Relaxed structures from a DFT study of cleavage through a sheet of Rh on Al sites in the (111) plane of Al (Fm-3m); 3.63 Rh per nm² or 1 per 4 primitive cells of the plane, neutral cell, cut between atomic planes 2.30 Å apart

They can include metastable forms, forms that only their symmetry keeps from distorting, and reference structures, such as a clean host or a free molecule. Many lattices were held, and may come from another functional. Learned potentials proposed many of the starting structures, and made any amorphous part.

A slab (27 Al and 1 Rh atoms), relaxed in r2SCAN with the first 4 atoms held:
28
Lattice="5.6401 0 0 2.82 4.8844 0 0 0 26.3" pbc="T T F"
Al 1.41 0.813 13.158
Al 4.23 0.813 13.158
Al 2.82 3.256 13.158
Al 5.64 3.256 13.158
Al 1.409 0.813 6.211
Al 4.229 0.814 6.212
Al 2.82 3.254 6.212
Al 5.638 3.254 6.212
Al 2.821 1.628 8.532
Al 5.64 1.628 8.532
Al 4.231 4.069 8.532
Al 7.051 4.07 8.53
Al 0.001 0 10.842
Al 2.819 0 10.842
Al 1.41 2.441 10.842
Al 4.23 2.442 10.835
Al 2.812 1.623 15.466
Al 5.648 1.623 15.467
Al 4.23 4.079 15.467
Al 7.05 4.07 15.451
Al 4.231 2.442 17.683
Al 1.411 2.444 17.776
Al 2.82 4.884 17.778
Al 5.642 4.883 17.776
Rh 1.415 0.816 19.732
Al 4.231 0.836 20.038
Al 2.84 3.245 20.038
Al 5.621 3.245 20.038

A periodic cell of the crystal with a sheet of the guest (Al27Rh), relaxed in r2SCAN with its height free:
{"group": "R-3m", "cell": {"a": 5.64, "c": 47.897}, "sites": [["Al", "6c", 0, 0, 0.1426], ["Al", "6c", 0, 0, 0.2856], ["Al", "6c", 0, 0, 0.428], ["Al", "9e", 0, 0.5, 0], ["Al", "18h", 0.0006, 0.5003, 0.8573], ["Al", "18h", 0.0016, 0.5008, 0.5724], ["Al", "18h", 0.0023, 0.5012, 0.7126], ["Rh", "3a", 0, 0, 0]]}
